Relaxed structures from a DFT study of an adlayer of SiH on Pt(111)

They can include metastable forms and reference structures, such as a clean host or a free molecule. Learned potentials proposed many of the starting structures, and made any amorphous part.

A slab (H10Pt76Si10), relaxed in rev-vdW-DF2 with the first 38 atoms held:
96
Lattice="12.1874 0 0 -6.0937 10.5546 0 0 0 25" pbc="T T F"
Pt 0 0 6
Pt 4.811 0.555 6
Pt 9.622 1.111 6
Pt 2.245 1.667 6
Pt 7.056 2.222 6
Pt -0.321 2.777 6
Pt 4.49 3.333 6
Pt 9.301 3.889 6
Pt 1.924 4.444 6
Pt 6.735 5 6
Pt -0.641 5.555 6
Pt 4.169 6.111 6
Pt -3.207 6.666 6
Pt 1.604 7.222 6
Pt 6.414 7.777 6
Pt -0.962 8.333 6
Pt 3.849 8.888 6
Pt -3.528 9.444 6
Pt 1.283 9.999 6
Pt 3.207 0.37 8.283
Pt 8.018 0.926 8.283
Pt 0.641 1.481 8.283
Pt 5.452 2.037 8.283
Pt 10.263 2.592 8.283
Pt 2.886 3.148 8.283
Pt 7.697 3.703 8.283
Pt 0.321 4.259 8.283
Pt 5.132 4.814 8.283
Pt -2.245 5.37 8.283
Pt 2.566 5.925 8.283
Pt 7.377 6.481 8.283
Pt 0 7.036 8.283
Pt 4.811 7.592 8.283
Pt -2.566 8.147 8.283
Pt 2.245 8.703 8.283
Pt -5.132 9.258 8.283
Pt -0.321 9.814 8.283
Pt 4.49 10.369 8.283
Pt 6.44 0.685 10.539
Pt 8.646 2.379 10.535
Pt 5.756 6.317 10.546
Pt 3.254 7.382 10.546
Pt -4.096 7.958 10.543
Pt 1.605 0.159 10.573
Pt 11.32 1.318 10.553
Pt 3.827 1.83 10.642
Pt 6.095 3.511 10.57
Pt -1.332 4.131 10.555
Pt 3.5 4.563 10.6
Pt 8.347 5.233 10.586
Pt 0.926 5.678 10.569
Pt 0.661 8.494 10.642
Pt 5.502 9.055 10.615
Pt -1.897 9.599 10.575
Pt 2.953 10.155 10.559
Pt 1.29 2.967 10.682
Pt -1.578 6.86 10.743
Pt 1.752 7.025 12.691
Pt 4.885 0.422 12.842
Pt 9.858 1.217 12.75
Pt 6.638 5.17 12.804
Pt -0.487 3.263 12.922
Pt 8.943 3.731 12.854
Pt 6.847 7.8 12.947
Pt -2.762 8.525 12.918
Pt 7.228 1.644 13.008
Pt 2.315 0.62 13.127
Pt 4.929 3.104 13.066
Pt 3.861 5.54 13.124
Pt 2.093 9.676 13.105
Pt 4.262 8.153 13.17
Pt 5.916 10.299 13.156
Pt 2.166 3.389 13.386
Pt -0.247 8.553 13.479
Pt -0.381 5.865 13.836
Pt -3.192 6.105 13.934
Si 0.55 1.748 14.289
Si 6.987 3.488 14.351
Si 5.509 6.539 14.423
Si -4.403 9.331 14.406
Si 3.947 10.126 14.444
Si 3.679 1.883 14.541
Si 1.872 5.431 14.485
Si 0.42 10.543 14.519
Si -1.823 4.195 14.639
Si -1.7 7.542 14.944
H 0.448 1.689 15.784
H 7.017 3.541 15.847
H 2.117 5.66 15.947
H 5.672 6.47 15.911
H -4.373 9.28 15.901
H 3.904 10.273 15.935
H 6.489 0.199 16.002
H 3.859 1.716 16.021
H -1.914 3.616 16.019
H -1.766 7.923 16.395

A slab (H10Pt76Si10), relaxed in rev-vdW-DF2 with the first 38 atoms held:
96
Lattice="12.1874 0 0 -6.0937 10.5546 0 0 0 25" pbc="T T F"
Pt 0 0 6
Pt 4.811 0.555 6
Pt 9.622 1.111 6
Pt 2.245 1.667 6
Pt 7.056 2.222 6
Pt -0.321 2.777 6
Pt 4.49 3.333 6
Pt 9.301 3.889 6
Pt 1.924 4.444 6
Pt 6.735 5 6
Pt -0.641 5.555 6
Pt 4.169 6.111 6
Pt -3.207 6.666 6
Pt 1.604 7.222 6
Pt 6.414 7.777 6
Pt -0.962 8.333 6
Pt 3.849 8.888 6
Pt -3.528 9.444 6
Pt 1.283 9.999 6
Pt 3.207 0.37 8.283
Pt 8.018 0.926 8.283
Pt 0.641 1.481 8.283
Pt 5.452 2.037 8.283
Pt 10.263 2.592 8.283
Pt 2.886 3.148 8.283
Pt 7.697 3.703 8.283
Pt 0.321 4.259 8.283
Pt 5.132 4.814 8.283
Pt -2.245 5.37 8.283
Pt 2.566 5.925 8.283
Pt 7.377 6.481 8.283
Pt 0 7.036 8.283
Pt 4.811 7.592 8.283
Pt -2.566 8.147 8.283
Pt 2.245 8.703 8.283
Pt -5.132 9.258 8.283
Pt -0.321 9.814 8.283
Pt 4.49 10.369 8.283
Pt 1.636 0.181 10.525
Pt 3.857 1.842 10.549
Pt 8.707 2.405 10.546
Pt 0.947 5.708 10.55
Pt 3.216 7.453 10.543
Pt 0.604 8.624 10.541
Pt 6.449 0.776 10.632
Pt 1.314 2.978 10.553
Pt 6.067 3.514 10.589
Pt -1.268 4.069 10.624
Pt 3.513 4.644 10.64
Pt 8.325 5.125 10.608
Pt 5.744 6.229 10.562
Pt -1.631 6.888 10.577
Pt -4.138 7.925 10.592
Pt 5.451 9.062 10.585
Pt -1.945 9.657 10.617
Pt 2.891 10.171 10.616
Pt 11.268 1.282 10.675
Pt 1.489 7.286 12.633
Pt 6.454 7.592 12.714
Pt 3.046 0.631 12.841
Pt 9.43 1.049 12.875
Pt 7.425 2.961 12.857
Pt 4.427 3.134 12.906
Pt -0.7 5.867 12.918
Pt -0.822 8.708 12.937
Pt -5.625 10.31 12.881
Pt 0.313 2.419 12.981
Pt 3.978 6.521 13.028
Pt -3.437 6.171 13.068
Pt 1.97 4.596 13.156
Pt 5.719 0.857 13.335
Pt 10.026 3.654 13.309
Pt 6.153 5.111 13.595
Pt 4.287 9.197 13.722
Pt 1.612 9.673 13.735
Pt -3.515 8.735 13.897
Si 2.415 2.43 14.099
Si 11.205 0.974 14.338
Si -0.09 4.234 14.425
Si 7.697 1.319 14.524
Si 4.018 4.756 14.544
Si -1.801 7.193 14.49
Si 8.199 4.468 14.564
Si 2.664 7.758 14.617
Si -1.809 10.176 14.641
Si 6.448 8.769 14.733
H 2.425 2.329 15.597
H 11.224 1.096 15.832
H -0.032 4.23 15.922
H -1.48 7.006 15.943
H 7.884 1.704 15.96
H 3.807 4.715 16.026
H 2.468 7.238 16.01
H 8.315 4.413 16.059
H -1.67 10.302 16.129
H 6.34 8.672 16.226

A slab (H12Pt76Si12), relaxed in rev-vdW-DF2 with the first 38 atoms held:
100
Lattice="12.1874 0 0 -6.0937 10.5546 0 0 0 25" pbc="T T F"
Pt 0 0 6
Pt 4.811 0.555 6
Pt 9.622 1.111 6
Pt 2.245 1.667 6
Pt 7.056 2.222 6
Pt -0.321 2.777 6
Pt 4.49 3.333 6
Pt 9.301 3.889 6
Pt 1.924 4.444 6
Pt 6.735 5 6
Pt -0.641 5.555 6
Pt 4.169 6.111 6
Pt -3.207 6.666 6
Pt 1.604 7.222 6
Pt 6.414 7.777 6
Pt -0.962 8.333 6
Pt 3.849 8.888 6
Pt -3.528 9.444 6
Pt 1.283 9.999 6
Pt 3.207 0.37 8.283
Pt 8.018 0.926 8.283
Pt 0.641 1.481 8.283
Pt 5.452 2.037 8.283
Pt 10.263 2.592 8.283
Pt 2.886 3.148 8.283
Pt 7.697 3.703 8.283
Pt 0.321 4.259 8.283
Pt 5.132 4.814 8.283
Pt -2.245 5.37 8.283
Pt 2.566 5.925 8.283
Pt 7.377 6.481 8.283
Pt 0 7.036 8.283
Pt 4.811 7.592 8.283
Pt -2.566 8.147 8.283
Pt 2.245 8.703 8.283
Pt -5.132 9.258 8.283
Pt -0.321 9.814 8.283
Pt 4.49 10.369 8.283
Pt 1.624 0.142 10.536
Pt 6.456 0.786 10.54
Pt 11.297 1.317 10.548
Pt 3.851 1.857 10.546
Pt 3.486 4.637 10.538
Pt 8.323 5.127 10.549
Pt 5.443 9.034 10.545
Pt 2.936 10.198 10.546
Pt 8.687 2.436 10.647
Pt -1.208 4.097 10.553
Pt 0.943 5.756 10.649
Pt 5.754 6.237 10.552
Pt -1.641 6.909 10.555
Pt 3.186 7.443 10.552
Pt 0.609 8.576 10.553
Pt 1.307 2.975 10.72
Pt 6.098 3.502 10.707
Pt -4.165 7.934 10.66
Pt -1.935 9.646 10.698
Pt 9.895 1.078 12.814
Pt 3.901 6.099 12.818
Pt 1.506 7.461 12.827
Pt 6.234 7.556 12.839
Pt 1.428 10.223 12.823
Pt 6.221 10.319 12.81
Pt 2.506 1.055 12.963
Pt 5.202 1.073 12.951
Pt 3.824 3.402 12.966
Pt 9.839 3.793 12.953
Pt -0.826 6.065 12.966
Pt -3.562 6.249 12.959
Pt 6.274 4.705 13.245
Pt -0.984 8.859 13.22
Pt 0.149 2.507 13.267
Pt 7.613 2.333 13.563
Pt 1.542 4.858 13.584
Pt -3.714 8.904 13.568
Pt 3.856 8.902 14.294
Si 2.168 2.788 14.509
Si 5.506 2.814 14.489
Si -0.634 4.335 14.508
Si 8.244 4.48 14.497
Si -2.17 7.286 14.499
Si -2.224 10.467 14.49
Si 11.34 0.881 14.64
Si 5.374 6.354 14.633
Si 0.892 8.818 14.616
Si 8.679 0.383 14.762
Si 2.726 6.785 14.765
Si 6.26 8.959 14.765
H 4.023 0.139 15.965
H 2.313 2.538 15.981
H 5.23 2.813 15.964
H -0.894 4.337 15.985
H 8.366 4.694 15.976
H -2.032 7.084 15.979
H 11.353 1.025 16.131
H 5.479 6.312 16.126
H 0.794 8.762 16.108
H 8.45 0.673 16.215
H 2.551 6.439 16.213
H 6.618 8.97 16.221

A slab (H12Pt76Si12), relaxed in rev-vdW-DF2 with the first 38 atoms held:
100
Lattice="12.1874 0 0 -6.0937 10.5546 0 0 0 25" pbc="T T F"
Pt 0 0 6
Pt 4.811 0.555 6
Pt 9.622 1.111 6
Pt 2.245 1.667 6
Pt 7.056 2.222 6
Pt -0.321 2.777 6
Pt 4.49 3.333 6
Pt 9.301 3.889 6
Pt 1.924 4.444 6
Pt 6.735 5 6
Pt -0.641 5.555 6
Pt 4.169 6.111 6
Pt -3.207 6.666 6
Pt 1.604 7.222 6
Pt 6.414 7.777 6
Pt -0.962 8.333 6
Pt 3.849 8.888 6
Pt -3.528 9.444 6
Pt 1.283 9.999 6
Pt 3.207 0.37 8.283
Pt 8.018 0.926 8.283
Pt 0.641 1.481 8.283
Pt 5.452 2.037 8.283
Pt 10.263 2.592 8.283
Pt 2.886 3.148 8.283
Pt 7.697 3.703 8.283
Pt 0.321 4.259 8.283
Pt 5.132 4.814 8.283
Pt -2.245 5.37 8.283
Pt 2.566 5.925 8.283
Pt 7.377 6.481 8.283
Pt 0 7.036 8.283
Pt 4.811 7.592 8.283
Pt -2.566 8.147 8.283
Pt 2.245 8.703 8.283
Pt -5.132 9.258 8.283
Pt -0.321 9.814 8.283
Pt 4.49 10.369 8.283
Pt 11.327 1.302 10.491
Pt 5.762 6.257 10.513
Pt -1.628 6.877 10.542
Pt 1.639 0.133 10.572
Pt 6.485 0.752 10.575
Pt 3.921 1.839 10.559
Pt 6.081 3.525 10.585
Pt -1.26 4.078 10.611
Pt 3.486 4.592 10.578
Pt 8.326 5.152 10.589
Pt 0.933 5.761 10.597
Pt 3.193 7.441 10.553
Pt -4.151 7.914 10.624
Pt 0.639 8.57 10.604
Pt 5.439 9.033 10.594
Pt -1.926 9.64 10.598
Pt 2.906 10.178 10.608
Pt 8.656 2.453 10.677
Pt 1.303 2.941 10.694
Pt 9.929 1.066 12.634
Pt 4.088 6.096 12.768
Pt 6.333 7.499 12.83
Pt 2.683 1.225 12.872
Pt 1.657 7.362 12.88
Pt -5.912 10.368 12.871
Pt 5.521 1.01 13.038
Pt 7.226 3.535 12.991
Pt 1.778 4.643 13.028
Pt -0.783 6.082 12.971
Pt -0.915 8.836 12.973
Pt 4.468 3.463 13.146
Pt -2.046 3.699 13.195
Pt 8.555 5.984 13.194
Pt -3.592 8.938 13.24
Pt 1.71 10.09 13.274
Pt 0.319 2.378 13.449
Si 6.03 5.383 13.899
Pt 4.299 9.056 14.292
Si -2.156 10.463 14.334
Si 2.541 2.947 14.424
Si -2.204 7.353 14.37
Si -0.133 4.452 14.465
Si 0.648 8.477 14.612
Si 11.056 0.971 14.749
Si 3.197 7.045 14.674
Si 6.649 8.871 14.689
Pt 8.548 1.943 14.804
Si 6.191 2.301 14.8
Si 8.68 4.327 14.896
H 6.034 5.417 15.407
Si 2.658 10.267 15.478
H -2.095 10.51 15.833
H 2.629 2.878 15.919
H -2.062 7.377 15.863
H -0.144 4.595 15.959
H 2.91 6.374 15.985
H 5.501 2.631 16.092
H 0.408 8.17 16.056
H 7.059 8.866 16.132
H 11.513 0.991 16.178
H 8.653 4.92 16.274
H 2.145 9.765 16.796

A slab (H12Pt76Si12), relaxed in rev-vdW-DF2 with the first 38 atoms held:
100
Lattice="12.1874 0 0 -6.0937 10.5546 0 0 0 25" pbc="T T F"
Pt 0 0 6
Pt 4.811 0.555 6
Pt 9.622 1.111 6
Pt 2.245 1.667 6
Pt 7.056 2.222 6
Pt -0.321 2.777 6
Pt 4.49 3.333 6
Pt 9.301 3.889 6
Pt 1.924 4.444 6
Pt 6.735 5 6
Pt -0.641 5.555 6
Pt 4.169 6.111 6
Pt -3.207 6.666 6
Pt 1.604 7.222 6
Pt 6.414 7.777 6
Pt -0.962 8.333 6
Pt 3.849 8.888 6
Pt -3.528 9.444 6
Pt 1.283 9.999 6
Pt 3.207 0.37 8.283
Pt 8.018 0.926 8.283
Pt 0.641 1.481 8.283
Pt 5.452 2.037 8.283
Pt 10.263 2.592 8.283
Pt 2.886 3.148 8.283
Pt 7.697 3.703 8.283
Pt 0.321 4.259 8.283
Pt 5.132 4.814 8.283
Pt -2.245 5.37 8.283
Pt 2.566 5.925 8.283
Pt 7.377 6.481 8.283
Pt 0 7.036 8.283
Pt 4.811 7.592 8.283
Pt -2.566 8.147 8.283
Pt 2.245 8.703 8.283
Pt -5.132 9.258 8.283
Pt -0.321 9.814 8.283
Pt 4.49 10.369 8.283
Pt 1.69 0.199 10.545
Pt 6.438 0.693 10.544
Pt 11.266 1.329 10.526
Pt 8.669 2.377 10.529
Pt 8.3 5.185 10.504
Pt 0.955 5.662 10.524
Pt -1.614 6.792 10.54
Pt 3.172 7.446 10.549
Pt -4.201 8.011 10.545
Pt 3.942 1.868 10.603
Pt 1.356 2.966 10.616
Pt 3.569 4.634 10.614
Pt 5.729 6.317 10.631
Pt 0.645 8.473 10.635
Pt 5.404 9.117 10.574
Pt -1.923 9.589 10.572
Pt 6.124 3.536 10.694
Pt -1.268 4.048 10.702
Pt 2.879 10.169 10.784
Pt 0.225 0.255 12.771
Pt -3.499 6.618 12.754
Pt 5.07 0.233 12.891
Pt 2.618 1.328 12.907
Pt 9.997 1.484 12.948
Pt 8.707 3.893 12.899
Pt 1.321 6.806 12.878
Pt -1.127 8.076 12.852
Pt 6.364 8.078 12.872
Pt 7.334 1.613 12.968
Pt 4.027 6.65 12.981
Pt 0.107 2.952 13.118
Pt 2.545 4.315 13.093
Pt 6.354 5.264 13.243
Pt 4.912 2.919 13.271
Pt -1.169 5.347 13.274
Pt 1.407 9.459 13.295
Pt 4.143 9.409 13.664
Pt -3.535 9.055 14.307
Si -1.816 3.313 14.408
Si 6.96 3.338 14.445
Si 0.801 5.173 14.426
Si 4.356 4.882 14.479
Si 2.694 7.799 14.527
Si 8.7 0.461 14.571
Si 1.823 2.636 14.596
Si 7.316 6.905 14.675
Si -2.148 7.041 14.701
Si -0.465 9.36 14.669
Si 3.661 0.482 14.832
Si 6.348 9.634 14.758
H 10.245 3.228 15.899
H 7.137 3.287 15.933
H 0.87 5.198 15.924
H 8.565 0.745 16.036
H 4.266 4.969 15.973
H 2.531 7.522 15.993
H 3.948 1.192 16.121
H 1.819 2.57 16.091
H 7.119 6.661 16.14
H -1.935 6.777 16.162
H -0.381 9.208 16.157
H 6.068 9.856 16.219

A slab (H12Pt76Si12), relaxed in rev-vdW-DF2 with the first 38 atoms held:
100
Lattice="12.1874 0 0 -6.0937 10.5546 0 0 0 25" pbc="T T F"
Pt 0 0 6
Pt 4.811 0.555 6
Pt 9.622 1.111 6
Pt 2.245 1.667 6
Pt 7.056 2.222 6
Pt -0.321 2.777 6
Pt 4.49 3.333 6
Pt 9.301 3.889 6
Pt 1.924 4.444 6
Pt 6.735 5 6
Pt -0.641 5.555 6
Pt 4.169 6.111 6
Pt -3.207 6.666 6
Pt 1.604 7.222 6
Pt 6.414 7.777 6
Pt -0.962 8.333 6
Pt 3.849 8.888 6
Pt -3.528 9.444 6
Pt 1.283 9.999 6
Pt 3.207 0.37 8.283
Pt 8.018 0.926 8.283
Pt 0.641 1.481 8.283
Pt 5.452 2.037 8.283
Pt 10.263 2.592 8.283
Pt 2.886 3.148 8.283
Pt 7.697 3.703 8.283
Pt 0.321 4.259 8.283
Pt 5.132 4.814 8.283
Pt -2.245 5.37 8.283
Pt 2.566 5.925 8.283
Pt 7.377 6.481 8.283
Pt 0 7.036 8.283
Pt 4.811 7.592 8.283
Pt -2.566 8.147 8.283
Pt 2.245 8.703 8.283
Pt -5.132 9.258 8.283
Pt -0.321 9.814 8.283
Pt 4.49 10.369 8.283
Pt 1.723 0.213 10.508
Pt 6.46 0.754 10.537
Pt 11.248 1.293 10.459
Pt 3.212 7.42 10.531
Pt -4.187 8.025 10.549
Pt 3.862 1.925 10.637
Pt 8.673 2.443 10.58
Pt -1.271 4.046 10.648
Pt 3.564 4.623 10.599
Pt 8.293 5.212 10.581
Pt 0.962 5.648 10.565
Pt -1.597 6.822 10.553
Pt 0.661 8.515 10.559
Pt 5.443 9.103 10.624
Pt -1.928 9.624 10.555
Pt 2.876 10.203 10.616
Pt 6.092 3.562 10.705
Pt 5.772 6.316 10.677
Pt 1.331 2.948 10.785
Pt 4.897 0.525 12.672
Pt 0.337 0.589 12.658
Pt 10.289 2.056 12.831
Pt -3.317 6.85 12.78
Pt 1.516 7.088 12.789
Pt -0.91 8.342 12.831
Pt 7.159 2.067 12.897
Pt -0.871 5.457 13.028
Pt 4.249 6.907 12.992
Pt 6.521 8.456 13.044
Pt 4.106 9.775 13.086
Pt 8.782 4.178 13.15
Pt 2.866 4.606 13.169
Pt 1.362 9.848 13.181
Pt 6.524 5.597 13.413
Pt 0.603 3.139 13.597
Pt 2.557 1.2 13.895
Si 8.832 0.901 14.192
Pt 4.829 2.749 14.318
Si 2.862 8.262 14.318
Si 1.039 5.456 14.379
Si -1.534 3.659 14.493
Si -1.8 7.011 14.6
Pt -2.953 9.14 14.552
Si 7.009 3.644 14.675
Si 4.604 5.17 14.674
Si -5.144 10.098 14.691
Si 7.572 7.291 14.76
Si -0.274 9.512 14.868
Si 2.557 3.176 15.065
Si 4.347 0.636 15.457
H 8.858 1.074 15.682
H 1.021 5.738 15.85
H 2.79 8.177 15.813
H -1.714 3.732 15.98
H -1.62 6.534 16.009
H 0.172 8.626 16.008
H -5.893 10.283 15.971
H 7.496 3.636 16.095
H 4.391 5.633 16.083
H 7.363 6.956 16.204
H 2.357 3.456 16.518
H 4.068 0.89 16.91

A slab (H13Pt76Si13), relaxed in rev-vdW-DF2 with the first 38 atoms held:
102
Lattice="12.1874 0 0 -6.0937 10.5546 0 0 0 25" pbc="T T F"
Pt 0 0 6
Pt 4.811 0.555 6
Pt 9.622 1.111 6
Pt 2.245 1.667 6
Pt 7.056 2.222 6
Pt -0.321 2.777 6
Pt 4.49 3.333 6
Pt 9.301 3.889 6
Pt 1.924 4.444 6
Pt 6.735 5 6
Pt -0.641 5.555 6
Pt 4.169 6.111 6
Pt -3.207 6.666 6
Pt 1.604 7.222 6
Pt 6.414 7.777 6
Pt -0.962 8.333 6
Pt 3.849 8.888 6
Pt -3.528 9.444 6
Pt 1.283 9.999 6
Pt 3.207 0.37 8.283
Pt 8.018 0.926 8.283
Pt 0.641 1.481 8.283
Pt 5.452 2.037 8.283
Pt 10.263 2.592 8.283
Pt 2.886 3.148 8.283
Pt 7.697 3.703 8.283
Pt 0.321 4.259 8.283
Pt 5.132 4.814 8.283
Pt -2.245 5.37 8.283
Pt 2.566 5.925 8.283
Pt 7.377 6.481 8.283
Pt 0 7.036 8.283
Pt 4.811 7.592 8.283
Pt -2.566 8.147 8.283
Pt 2.245 8.703 8.283
Pt -5.132 9.258 8.283
Pt -0.321 9.814 8.283
Pt 4.49 10.369 8.283
Pt 6.39 0.79 10.531
Pt 11.355 1.325 10.531
Pt -1.225 4.088 10.547
Pt 2.951 10.227 10.465
Pt 1.629 0.132 10.574
Pt 3.882 1.876 10.568
Pt 8.636 2.457 10.572
Pt 1.317 3.023 10.649
Pt 8.284 5.153 10.584
Pt 0.945 5.802 10.62
Pt 5.726 6.257 10.578
Pt -1.642 6.838 10.565
Pt 3.159 7.464 10.563
Pt -4.181 7.917 10.617
Pt 5.479 9.05 10.593
Pt -1.934 9.616 10.619
Pt 6.048 3.518 10.656
Pt 3.492 4.666 10.656
Pt 0.603 8.523 10.693
Pt 9.833 1.195 12.66
Pt 1.526 10.301 12.66
Pt 2.386 1.506 12.775
Pt 9.62 3.863 12.83
Pt -0.347 6.794 12.915
Pt 6.228 7.477 12.943
Pt -3.386 6.429 12.982
Pt 3.658 6.444 12.966
Pt 3.877 9.072 12.964
Pt -6.047 10.499 13.037
Pt 5.422 1.553 13.054
Pt 6.696 4.488 13.103
Pt -3.574 9.184 13.088
Pt -0.081 2.716 13.202
Pt 1.513 4.912 13.182
Pt -0.888 9.423 13.17
Pt 4.017 3.782 13.356
Si -0.79 4.811 14.054
Si 3.703 0.346 14.251
Si -2.023 7.713 14.334
Pt 8.001 2.205 14.423
Si 5.341 5.893 14.398
Si 2.036 3.056 14.467
Pt 1.129 8.364 14.636
Si 6.853 8.94 14.574
Si 8.431 4.673 14.669
Si 5.788 3.049 14.825
Si 6.689 0.215 14.857
Si -0.599 1.219 14.932
Si 2.249 6.385 14.867
Si 3.221 9.219 15.23
H -0.954 4.934 15.543
H 3.635 0.484 15.74
Si 9.439 0.971 15.824
H -2.087 7.661 15.828
H 5.376 5.942 15.894
H 0.434 1.138 16.039
H 2.056 2.909 15.955
H 8.517 5.135 16.091
H 6.854 8.925 16.071
H 6.015 0.321 16.197
H 2.724 5.764 16.152
H 4.101 8.405 16.157
H 5.407 3.206 16.264
H 9.37 1.279 17.297

A slab (H13Pt76Si13), relaxed in rev-vdW-DF2 with the first 38 atoms held:
102
Lattice="12.1874 0 0 -6.0937 10.5546 0 0 0 25" pbc="T T F"
Pt 0 0 6
Pt 4.811 0.555 6
Pt 9.622 1.111 6
Pt 2.245 1.667 6
Pt 7.056 2.222 6
Pt -0.321 2.777 6
Pt 4.49 3.333 6
Pt 9.301 3.889 6
Pt 1.924 4.444 6
Pt 6.735 5 6
Pt -0.641 5.555 6
Pt 4.169 6.111 6
Pt -3.207 6.666 6
Pt 1.604 7.222 6
Pt 6.414 7.777 6
Pt -0.962 8.333 6
Pt 3.849 8.888 6
Pt -3.528 9.444 6
Pt 1.283 9.999 6
Pt 3.207 0.37 8.283
Pt 8.018 0.926 8.283
Pt 0.641 1.481 8.283
Pt 5.452 2.037 8.283
Pt 10.263 2.592 8.283
Pt 2.886 3.148 8.283
Pt 7.697 3.703 8.283
Pt 0.321 4.259 8.283
Pt 5.132 4.814 8.283
Pt -2.245 5.37 8.283
Pt 2.566 5.925 8.283
Pt 7.377 6.481 8.283
Pt 0 7.036 8.283
Pt 4.811 7.592 8.283
Pt -2.566 8.147 8.283
Pt 2.245 8.703 8.283
Pt -5.132 9.258 8.283
Pt -0.321 9.814 8.283
Pt 4.49 10.369 8.283
Pt 3.489 4.66 10.522
Pt -4.121 7.956 10.53
Pt 5.502 9.057 10.531
Pt 2.939 10.223 10.538
Pt 1.628 0.186 10.614
Pt 6.442 0.729 10.585
Pt 3.84 1.811 10.613
Pt 1.293 2.96 10.57
Pt 6.112 3.492 10.598
Pt -1.292 4.08 10.563
Pt 8.335 5.154 10.582
Pt 0.94 5.738 10.581
Pt 5.793 6.253 10.569
Pt -1.598 6.869 10.586
Pt 3.188 7.372 10.579
Pt 0.642 8.475 10.63
Pt 11.237 1.323 10.687
Pt 8.639 2.389 10.658
Pt -1.896 9.649 10.674
Pt 4.304 3.47 12.728
Pt 3.887 8.817 12.714
Pt 1.451 9.951 12.731
Pt 10.178 2.802 12.844
Pt 6.624 7.587 12.826
Pt -2.423 5.542 12.919
Pt 0.067 6.846 12.916
Pt -2.775 8.27 12.886
Pt 6.129 10.331 12.926
Pt 7.008 4.681 13.013
Pt 1.865 4.766 13.046
Pt 4.212 6.18 13.016
Pt 5.341 1.007 13.1
Pt 0.583 2.385 13.143
Pt 2.696 0.495 13.161
Pt 7.753 1.91 13.656
Si -0.399 4.528 13.812
Si 2.637 2.727 14.149
Si -4.471 9.144 14.212
Si 5.843 3.027 14.373
Si 8.788 3.963 14.366
Pt -0.609 9.05 14.442
Pt 9.937 0.529 14.477
Si 6.008 6.138 14.476
Si -1.715 7.028 14.619
Pt 1.861 7.917 14.649
Si -0.115 1.085 14.927
Si 2.81 5.86 14.884
Si 4.167 0.262 14.984
Si 3.903 8.87 15.088
H -0.495 4.561 15.315
H 2.78 2.774 15.639
H -4.473 9.078 15.714
Si 8.105 0.949 15.829
H 5.593 3.242 15.838
H 8.923 4.154 15.845
H 6.055 6.124 15.976
H -2.015 6.527 16.004
H 4.955 8.303 15.996
H 3.257 5.144 16.128
H 0.646 0.933 16.214
Si 0.918 9.435 16.18
H 3.995 0.915 16.328
H 8.055 1.966 16.941
H 0.633 9.057 17.608

A slab (H13Pt76Si13), relaxed in rev-vdW-DF2 with the first 38 atoms held:
102
Lattice="12.1874 0 0 -6.0937 10.5546 0 0 0 25" pbc="T T F"
Pt 0 0 6
Pt 4.811 0.555 6
Pt 9.622 1.111 6
Pt 2.245 1.667 6
Pt 7.056 2.222 6
Pt -0.321 2.777 6
Pt 4.49 3.333 6
Pt 9.301 3.889 6
Pt 1.924 4.444 6
Pt 6.735 5 6
Pt -0.641 5.555 6
Pt 4.169 6.111 6
Pt -3.207 6.666 6
Pt 1.604 7.222 6
Pt 6.414 7.777 6
Pt -0.962 8.333 6
Pt 3.849 8.888 6
Pt -3.528 9.444 6
Pt 1.283 9.999 6
Pt 3.207 0.37 8.283
Pt 8.018 0.926 8.283
Pt 0.641 1.481 8.283
Pt 5.452 2.037 8.283
Pt 10.263 2.592 8.283
Pt 2.886 3.148 8.283
Pt 7.697 3.703 8.283
Pt 0.321 4.259 8.283
Pt 5.132 4.814 8.283
Pt -2.245 5.37 8.283
Pt 2.566 5.925 8.283
Pt 7.377 6.481 8.283
Pt 0 7.036 8.283
Pt 4.811 7.592 8.283
Pt -2.566 8.147 8.283
Pt 2.245 8.703 8.283
Pt -5.132 9.258 8.283
Pt -0.321 9.814 8.283
Pt 4.49 10.369 8.283
Pt 1.648 0.177 10.532
Pt 11.302 1.331 10.491
Pt 3.938 1.891 10.532
Pt -1.645 6.892 10.519
Pt 0.572 8.62 10.503
Pt 8.652 2.457 10.56
Pt 1.38 3.01 10.599
Pt 6.068 3.484 10.591
Pt -1.208 4.123 10.554
Pt 8.312 5.14 10.571
Pt 0.98 5.794 10.629
Pt 5.746 6.235 10.615
Pt -4.213 7.947 10.599
Pt 5.412 9.04 10.58
Pt -1.959 9.651 10.593
Pt 2.898 10.174 10.629
Pt 6.453 0.759 10.662
Pt 3.53 4.665 10.747
Pt 3.263 7.408 10.804
Pt 9.78 1.281 12.645
Pt 1.373 7.655 12.739
Pt 2.575 1.518 12.765
Pt -5.952 10.539 12.755
Pt 6.65 4.575 12.898
Pt 6.169 7.614 12.931
Pt 5.424 1.638 13.018
Pt 0.075 2.698 12.994
Pt 9.807 3.992 12.961
Pt -0.859 6.338 13.016
Pt -3.558 6.479 12.951
Pt -0.881 9.245 13.087
Pt -3.596 9.257 13.086
Pt 1.61 4.936 13.192
Pt 1.556 10.364 13.187
Pt 3.671 6.946 13.615
Si 3.917 0.279 14.209
Pt 4.303 3.833 14.168
Si -2.202 7.732 14.334
Pt 7.928 2.435 14.357
Si -0.524 4.533 14.352
Pt 4.32 9.651 14.438
Si 2.066 2.929 14.476
Si 5.602 5.896 14.505
Si 11.165 1.332 14.559
Si 8.314 4.749 14.622
Si 6.717 9.109 14.611
Si 0.859 8.695 14.821
Si 2.838 5.363 15.124
Si 5.823 2.442 15.223
Si 8.566 0.384 15.295
Si 3.029 8.133 15.605
H 3.822 0.328 15.703
H -0.576 4.442 15.848
H -2.229 7.719 15.831
H 1.652 2.656 15.892
H 5.991 6.108 15.939
H -0.895 1.846 15.962
H 8.458 5.31 16.006
H -0.077 8.575 15.999
H -5.031 9.056 16.045
H 2.308 5.463 16.517
H 5.449 1.858 16.557
H 8.057 0.063 16.678
H 3.327 7.674 17.007
